Relaxed structures from a DFT study of As on Ga's site at the As core of the 90° Shockley partial in GaAs (F-43m)

They can include metastable forms and reference structures, such as a clean host or a free molecule. Learned potentials proposed many of the starting structures, and made any amorphous part.

Carriers that the clean core traps (288 As and 288 Ga atoms, charge -2), relaxed in r2SCAN:
576
Lattice="19.6274 -19.6999 0.0151 21.968 19.6999 -0.0305 0 0 16.0337" pbc="T T T"
As 20.429 -16.831 0.029
Ga 22.717 -16.004 0.023
As 15.674 -13.542 0.027
As 22.618 -13.548 0.014
Ga 17.992 -12.718 0.025
As 10.982 -10.26 0.03
As 17.964 -10.255 0.015
Ga 13.313 -9.42 0.007
Ga 20.283 -9.438 0.009
As 20.318 -6.978 0.005
Ga 22.635 -6.155 -0.002
Ga 29.464 -6.248 0.002
Ga 8.596 -6.118 0.024
Ga 15.7 -6.14 0.004
As 8.505 -3.661 0.025
As 36.184 -3.733 0.029
Ga 3.811 -2.868 0.025
Ga 18.188 -2.867 -0.002
As 18.532 -0.423 -0.004
As 38.16 -0.429 0.011
Ga 1.119 0.41 0.04
As 35.429 2.808 0.025
As 21.145 2.871 -0.01
Ga 23.48 3.702 -0.014
Ga 37.732 3.691 0.014
Ga 16.644 3.757 -0.004
As 30.605 6.096 0.023
As 16.712 6.192 -0.001
As 23.587 6.159 -0.007
Ga 32.946 6.943 0.016
Ga 19.005 7.001 -0.007
Ga 25.92 6.969 -0.003
As 19.021 9.447 -0.001
As 25.95 9.432 -0.001
Ga 14.427 10.226 0.014
Ga 21.32 10.269 -0.007
Ga 28.277 10.256 0.011
As 14.391 12.661 0.049
As 21.278 12.722 -0.005
As 28.248 12.722 0
Ga 16.661 13.524 0.004
Ga 23.581 13.543 -0.006
As 23.475 15.997 -0.009
Ga 18.819 16.817 0.001
Ga 31.741 -3.001 0.104
As 3.461 -0.417 0.091
Ga 35.798 0.33 0.086
Ga 7.915 0.397 0.064
Ga 30.6 3.604 0.061
Ga 13.888 0.623 0.27
As 32.214 -0.686 0.423
Ga 11.646 0.612 1.306
Ga 12.177 -6.051 1.949
As 12.24 -3.568 1.856
As 28.746 -0.483 1.937
Ga 24.327 0.418 1.928
As 10.973 2.934 1.897
Ga 8.705 7.014 1.944
As 16.976 -16.827 2.038
Ga 19.274 -15.996 2.034
As 19.168 -13.539 2.024
As 26.047 -13.507 1.991
Ga 14.467 -12.754 2.033
Ga 21.471 -12.721 2.017
As 14.465 -10.266 2.019
As 21.434 -10.265 2.011
As 28.307 -10.256 1.982
Ga 30.618 -9.495 1.993
Ga 9.819 -9.393 2.036
Ga 16.798 -9.435 2.021
Ga 23.735 -9.438 2.006
As 30.609 -7.073 1.991
As 16.837 -6.965 2.022
As 23.758 -6.987 2.002
As 9.828 -6.899 2.023
Ga 19.173 -6.153 2.012
Ga 26.063 -6.179 1.992
As 5.027 -3.671 2.037
As 19.301 -3.692 2.014
As 26.15 -3.726 1.989
Ga 21.639 -2.858 1.996
Ga 28.455 -2.936 1.982
Ga 14.682 -2.808 1.979
Ga 35.089 -2.83 2.041
As 21.966 -0.41 1.982
Ga 17.499 0.414 2.026
Ga 39.291 0.413 2.003
As 4.24 2.869 2.011
As 17.718 2.872 1.999
As 24.642 2.868 1.979
Ga 34.179 3.534 2.043
Ga 20.022 3.702 1.997
Ga 27.022 3.656 1.984
Ga 6.493 3.752 1.967
Ga 13.215 3.825 1.967
As 27.094 6.131 1.994
As 34.106 6.053 2.014
As 13.272 6.243 1.996
As 20.129 6.159 1.997
Ga 29.445 6.934 2.034
Ga 15.575 6.997 2.003
Ga 22.44 6.988 1.997
As 15.579 9.431 2.013
As 22.473 9.446 1.999
As 29.465 9.426 2.015
Ga 17.867 10.261 2.002
Ga 24.789 10.27 2.001
As 17.823 12.706 2.002
As 24.761 12.731 2.001
Ga 20.111 13.534 2
Ga 27.079 13.568 2.007
As 20.001 15.981 1.994
Ga 22.281 16.815 1.993
As 21.982 19.272 2
Ga 32.883 -6.229 2.082
As 32.853 -3.806 2.127
Ga 7.346 -2.793 2.072
As 15.21 -0.398 2.058
As 34.637 -0.443 2.074
Ga 4.657 0.421 2.079
As 31.726 2.731 2.091
As 7.041 -0.339 2.21
Ga 31.057 0.324 2.266
As 11.757 -0.36 3.635
Ga 11.19 -2.749 3.917
Ga 27.644 0.387 3.902
Ga 35.954 0.38 3.906
Ga 9.86 3.804 3.927
As 9.85 6.235 3.94
As 20.438 -16.827 4.038
Ga 22.728 -16 4.033
As 15.689 -13.537 4.031
As 22.62 -13.547 4.022
Ga 18.004 -12.715 4.027
Ga 24.91 -12.723 4.01
As 10.981 -10.266 4.034
As 17.973 -10.256 4.021
As 24.866 -10.276 4.006
Ga 27.161 -9.474 3.991
Ga 13.303 -9.391 4.013
Ga 20.289 -9.439 4.015
As 20.323 -6.982 4.011
As 27.158 -7.043 3.994
As 13.321 -6.899 3.989
Ga 29.468 -6.318 3.99
Ga 22.636 -6.153 4.004
Ga 15.677 -6.109 4.024
Ga 8.673 -6.003 4.034
As 29.47 -3.909 3.97
As 22.752 -3.699 3.999
As 36.236 -3.739 4.013
As 15.774 -3.642 4.031
As 8.7 -3.494 4.039
Ga 3.785 -2.879 4.031
Ga 25.068 -2.879 3.99
Ga 18.156 -2.848 4.015
As 3.457 -0.423 4.032
As 25.338 -0.427 3.973
As 38.28 -0.428 4.044
Ga 1.137 0.416 4.019
Ga 14.055 0.398 4.045
Ga 20.862 0.422 4.015
As 28.157 2.815 4.009
As 35.458 2.83 4.039
As 14.287 2.872 3.954
As 21.155 2.874 3.997
As 7.577 2.998 3.996
Ga 16.582 3.689 3.996
Ga 23.492 3.701 3.986
Ga 37.756 3.703 4.01
As 16.683 6.144 4.003
As 23.598 6.164 3.994
Ga 32.946 6.936 4.013
Ga 12.14 7.025 3.998
Ga 18.982 6.971 3.999
Ga 25.932 6.984 3.994
As 19.009 9.423 4.001
As 12.132 9.45 3.999
As 25.971 9.456 4
Ga 14.437 10.225 4.02
Ga 21.308 10.255 4.004
Ga 28.304 10.298 4.009
As 14.418 12.653 4.042
As 21.27 12.709 4.004
As 28.307 12.784 4.005
Ga 16.687 13.521 4.013
Ga 23.571 13.533 4.004
As 23.457 15.986 4.001
Ga 18.869 16.817 4.011
Ga 31.697 -3.034 4.147
As 18.515 -0.404 4.071
Ga 30.596 3.572 4.088
As 30.605 6.075 4.058
Ga 8.076 0.609 4.297
As 31.225 -0.632 4.628
Ga 10.313 0.602 5.331
As 28.909 -0.607 5.734
As 34.887 -0.451 5.932
As 10.945 2.925 5.908
Ga 19.279 -15.995 6.047
As 19.169 -13.537 6.035
As 26.047 -13.503 6.028
Ga 14.509 -12.705 6.03
Ga 21.473 -12.721 6.029
As 21.434 -10.264 6.021
As 28.312 -10.256 5.995
As 14.484 -10.234 6.015
Ga 30.614 -9.47 6.018
Ga 9.818 -9.396 6.035
Ga 16.814 -9.424 6.022
Ga 23.735 -9.439 6.009
As 16.85 -6.964 6.014
As 23.758 -6.989 6.008
As 30.609 -7.043 6.017
As 9.827 -6.902 6.035
Ga 19.182 -6.152 6.013
Ga 26.065 -6.193 5.999
Ga 12.173 -6.052 6.013
As 5.001 -3.701 6.027
As 19.308 -3.696 6.006
As 26.141 -3.748 5.996
As 12.227 -3.564 6.009
Ga 28.446 -3 5.952
Ga 21.643 -2.864 6.003
Ga 35.102 -2.914 6.01
Ga 7.306 -2.812 6.023
As 21.969 -0.416 6.01
Ga 24.286 0.436 5.985
Ga 39.369 0.428 6.026
As 4.235 2.876 6.027
As 17.696 2.868 6.006
As 24.623 2.881 5.998
Ga 13.235 3.718 5.968
Ga 20.015 3.692 5.998
Ga 26.988 3.693 5.983
Ga 34.262 3.684 6.036
Ga 6.499 3.755 6.026
As 13.26 6.167 5.985
As 20.123 6.152 6.003
As 27.081 6.157 6.005
As 34.158 6.151 6.022
Ga 8.711 7.006 5.961
Ga 15.556 6.971 6.006
Ga 22.437 6.977 5.999
Ga 29.431 6.96 6.031
As 15.574 9.412 6.02
As 22.469 9.435 6.005
As 29.459 9.443 6.019
Ga 17.868 10.237 6.006
Ga 24.785 10.255 6.005
As 17.836 12.681 6.005
As 24.751 12.714 6.006
Ga 20.12 13.528 6.015
Ga 27.066 13.545 6.003
As 20.021 15.979 6.015
Ga 22.301 16.821 6.017
As 22.064 19.285 6.034
As 16.978 -16.823 6.052
Ga 32.907 -6.264 6.062
As 32.88 -3.835 6.108
Ga 14.637 -2.779 6.057
As 6.758 -0.402 6.103
Ga 4.477 0.412 6.073
Ga 17.321 0.423 6.068
As 31.931 2.806 6.112
As 14.928 -0.329 6.197
Ga 32.625 0.416 6.336
As 10.203 -0.387 7.641
Ga 27.88 0.406 7.839
Ga 10.814 -2.774 7.918
As 25.481 -0.42 7.921
Ga 35.937 0.374 7.938
Ga 9.875 3.773 7.927
Ga 22.729 -15.996 8.045
As 15.681 -13.533 8.042
As 22.628 -13.538 8.033
Ga 18 -12.712 8.04
Ga 24.909 -12.677 8.02
As 10.98 -10.252 8.045
As 17.968 -10.25 8.032
As 24.88 -10.234 8.015
Ga 13.312 -9.417 8.022
Ga 20.287 -9.434 8.025
Ga 27.185 -9.432 7.999
As 20.321 -6.975 8.022
As 27.204 -6.987 8.004
As 13.352 -6.942 7.996
Ga 22.638 -6.151 8.013
Ga 29.51 -6.194 8.015
Ga 8.595 -6.116 8.041
Ga 15.699 -6.139 8.02
As 36.229 -3.783 8.009
As 8.504 -3.659 8.043
As 15.826 -3.682 8.013
As 22.759 -3.692 8.007
As 29.567 -3.741 7.997
Ga 18.184 -2.866 8.015
Ga 25.08 -2.861 7.989
As 18.528 -0.421 8.014
As 38.249 -0.433 8.014
Ga 20.848 0.425 7.996
As 28.191 2.849 7.961
As 35.452 2.821 8.039
As 7.632 2.878 8.006
As 21.142 2.874 8.007
As 14.362 3.003 8.005
Ga 23.477 3.706 8
Ga 37.761 3.705 8.029
Ga 16.643 3.757 8.011
As 30.606 6.097 8.031
As 9.843 6.206 7.959
As 16.712 6.192 8.012
As 23.584 6.162 8.009
Ga 12.141 6.985 7.986
Ga 19.005 7 8.01
Ga 25.918 6.972 8.012
Ga 32.942 6.955 8.021
As 12.135 9.415 7.992
As 19.021 9.446 8.016
As 25.949 9.434 8.015
Ga 14.432 10.215 8.025
Ga 21.322 10.265 8.014
Ga 28.275 10.258 8.024
As 21.283 12.716 8.019
As 28.247 12.723 8.016
Ga 16.689 13.48 8.007
Ga 23.586 13.54 8.017
As 23.482 15.993 8.02
Ga 18.853 16.802 8.016
As 20.443 -16.826 8.055
Ga 3.817 -2.87 8.052
As 3.488 -0.417 8.13
Ga 1.161 0.418 8.095
Ga 7.914 0.397 8.084
Ga 30.606 3.604 8.06
As 14.405 12.649 8.057
Ga 31.884 -3.013 8.17
Ga 13.888 0.621 8.286
As 32.448 -0.624 8.639
Ga 11.646 0.611 9.322
As 34.694 -0.604 9.804
As 12.24 -3.567 9.873
As 28.76 -0.469 9.908
Ga 24.323 0.423 9.939
As 10.973 2.932 9.913
As 19.17 -13.535 10.042
As 26.048 -13.506 10.008
Ga 14.469 -12.75 10.045
Ga 21.474 -12.717 10.034
As 14.464 -10.264 10.034
As 21.438 -10.261 10.027
As 28.306 -10.258 9.999
Ga 30.616 -9.505 10.007
Ga 16.797 -9.435 10.037
Ga 23.74 -9.433 10.022
As 30.604 -7.081 10.007
As 16.836 -6.965 10.038
As 23.766 -6.981 10.015
As 9.828 -6.897 10.04
Ga 19.172 -6.152 10.027
Ga 26.072 -6.171 10.005
Ga 12.177 -6.05 9.966
As 19.299 -3.691 10.029
As 26.162 -3.716 9.994
Ga 35.103 -3.02 10.028
Ga 21.636 -2.857 10.008
Ga 28.47 -2.926 9.995
Ga 14.682 -2.807 9.997
As 21.964 -0.409 9.995
Ga 17.498 0.415 10.045
Ga 39.275 0.423 10.039
As 4.245 2.87 10.034
As 17.718 2.873 10.016
As 24.639 2.871 9.993
Ga 34.154 3.56 10.031
Ga 20.021 3.704 10.015
Ga 27.02 3.657 9.998
Ga 6.496 3.753 9.986
Ga 13.215 3.823 9.983
As 27.092 6.132 10.008
As 34.1 6.069 10.02
As 13.273 6.24 10.011
As 20.128 6.16 10.016
Ga 29.442 6.94 10.042
Ga 8.705 7.012 9.96
Ga 15.577 6.991 10.018
Ga 22.439 6.987 10.016
As 15.581 9.424 10.028
As 22.473 9.444 10.021
As 29.464 9.43 10.027
Ga 17.869 10.253 10.023
Ga 24.789 10.268 10.021
As 17.825 12.699 10.029
As 24.763 12.728 10.024
Ga 20.113 13.528 10.023
Ga 27.081 13.565 10.027
As 20.001 15.979 10.025
Ga 22.282 16.815 10.02
As 21.969 19.272 10.034
As 16.984 -16.82 10.057
Ga 19.286 -15.99 10.055
Ga 9.818 -9.39 10.052
Ga 32.893 -6.303 10.103
As 5.031 -3.674 10.061
Ga 7.35 -2.794 10.093
As 15.21 -0.397 10.076
Ga 4.671 0.422 10.113
As 31.704 2.762 10.115
As 32.855 -3.882 10.195
As 7.051 -0.339 10.236
Ga 31.031 0.368 10.344
As 11.758 -0.36 11.652
Ga 11.192 -2.749 11.935
Ga 27.663 0.379 11.911
Ga 9.862 3.801 11.944
As 15.672 -13.549 12.047
As 22.617 -13.548 12.039
Ga 17.993 -12.724 12.043
Ga 24.908 -12.725 12.027
As 10.981 -10.264 12.049
As 17.967 -10.263 12.036
As 24.862 -10.278 12.023
Ga 27.157 -9.479 12.008
Ga 13.303 -9.39 12.03
Ga 20.285 -9.444 12.03
As 20.321 -6.986 12.025
As 27.152 -7.047 12.01
As 13.322 -6.899 12.006
Ga 29.462 -6.331 12.009
Ga 22.634 -6.155 12.017
Ga 15.677 -6.109 12.041
As 29.452 -3.919 11.985
As 22.75 -3.7 12.007
As 15.775 -3.642 12.048
Ga 25.066 -2.876 11.994
Ga 18.157 -2.847 12.031
As 25.347 -0.425 11.976
As 38.072 -0.431 11.979
Ga 1.121 0.413 12.049
Ga 20.867 0.421 12.033
Ga 35.676 0.395 11.996
As 28.153 2.815 12.024
As 35.409 2.849 12.029
As 14.288 2.873 11.972
As 21.156 2.873 12.014
As 7.579 2.996 12.014
Ga 16.582 3.689 12.014
Ga 23.493 3.699 12.005
Ga 37.744 3.688 12.02
As 16.682 6.144 12.022
As 9.849 6.231 11.956
As 23.6 6.162 12.013
Ga 32.942 6.939 12.032
Ga 12.139 7.019 12.013
Ga 18.981 6.972 12.021
Ga 25.934 6.98 12.013
As 12.129 9.442 12.015
As 19.006 9.426 12.026
As 25.973 9.452 12.018
Ga 14.439 10.2 12.041
Ga 21.307 10.255 12.024
Ga 28.305 10.295 12.027
As 21.267 12.709 12.028
As 28.309 12.781 12.023
Ga 16.676 13.506 12.04
Ga 23.569 13.532 12.024
As 23.455 15.986 12.025
Ga 18.833 16.817 12.022
As 20.44 -16.828 12.058
Ga 22.73 -15.999 12.053
Ga 8.675 -6.004 12.053
As 36.208 -3.747 12.072
As 8.704 -3.497 12.058
Ga 3.784 -2.879 12.052
As 3.446 -0.424 12.055
As 18.518 -0.404 12.089
Ga 14.055 0.399 12.063
Ga 30.574 3.61 12.113
As 30.595 6.099 12.07
As 14.416 12.623 12.074
Ga 31.673 -3.048 12.186
Ga 8.083 0.609 12.319
As 31.147 -0.645 12.604
Ga 10.318 0.603 13.352
As 28.872 -0.639 13.764
As 10.947 2.926 13.926
As 26.043 -13.508 14.044
Ga 21.462 -12.73 14.045
As 21.424 -10.273 14.037
As 28.304 -10.266 14.012
As 14.482 -10.239 14.032
Ga 30.607 -9.484 14.033
Ga 16.811 -9.427 14.039
Ga 23.726 -9.448 14.025
As 30.592 -7.062 14.037
As 16.85 -6.966 14.03
As 23.745 -6.999 14.023
Ga 19.183 -6.153 14.029
Ga 26.05 -6.206 14.015
Ga 12.174 -6.053 14.031
As 26.109 -3.76 14.005
As 5.003 -3.703 14.043
As 19.312 -3.698 14.022
As 12.229 -3.565 14.027
Ga 28.41 -3.036 13.973
Ga 21.648 -2.865 14.018
Ga 7.308 -2.814 14.04
As 21.982 -0.418 14.025
As 34.716 -0.447 14.041
Ga 24.305 0.429 14.004
Ga 39.214 0.408 14.016
As 4.236 2.873 14.044
As 17.697 2.868 14.024
As 24.625 2.876 14.016
Ga 13.236 3.72 13.986
Ga 20.016 3.69 14.016
Ga 26.99 3.685 14.007
Ga 6.499 3.753 14.042
As 34.151 6.144 14.038
As 13.26 6.168 14.003
As 20.124 6.151 14.021
As 27.083 6.151 14.024
Ga 8.708 6.999 13.977
Ga 15.557 6.969 14.028
Ga 22.439 6.975 14.017
As 15.572 9.41 14.046
As 22.47 9.434 14.023
As 29.459 9.444 14.039
Ga 17.861 10.247 14.03
Ga 24.787 10.253 14.022
As 17.821 12.695 14.041
As 24.752 12.712 14.023
Ga 20.104 13.539 14.029
Ga 27.068 13.543 14.021
As 19.993 15.994 14.031
Ga 22.277 16.826 14.027
As 21.96 19.284 14.018
As 16.951 -16.83 14.062
Ga 19.261 -16.006 14.058
As 19.155 -13.547 14.051
Ga 14.502 -12.711 14.052
Ga 9.82 -9.4 14.055
As 9.829 -6.906 14.053
Ga 32.887 -6.281 14.081
As 32.833 -3.864 14.137
Ga 35.034 -2.898 14.063
Ga 14.639 -2.779 14.075
As 6.759 -0.403 14.118
Ga 4.479 0.41 14.086
Ga 17.323 0.423 14.086
As 31.888 2.838 14.116
Ga 34.227 3.673 14.071
Ga 29.429 6.963 14.058
As 14.93 -0.328 14.215
Ga 32.388 0.427 14.366
As 10.204 -0.388 15.659
Ga 10.815 -2.775 15.935
As 25.493 -0.427 15.948
Ga 27.897 0.393 15.886
Ga 9.875 3.774 15.945
Ga 24.898 -12.691 16.036
As 24.863 -10.252 16.032
Ga 27.164 -9.46 16.015
As 27.166 -7.025 16.022
As 13.353 -6.945 16.013
As 29.478 -3.824 16.011
As 15.829 -3.683 16.03
As 22.756 -3.695 16.027
Ga 25.078 -2.867 16.014
Ga 20.855 0.421 16.012
As 28.191 2.841 15.986
As 7.633 2.878 16.022
As 14.363 3.004 16.023
As 9.843 6.207 15.977
Ga 12.14 6.988 16.004
As 12.133 9.417 16.011
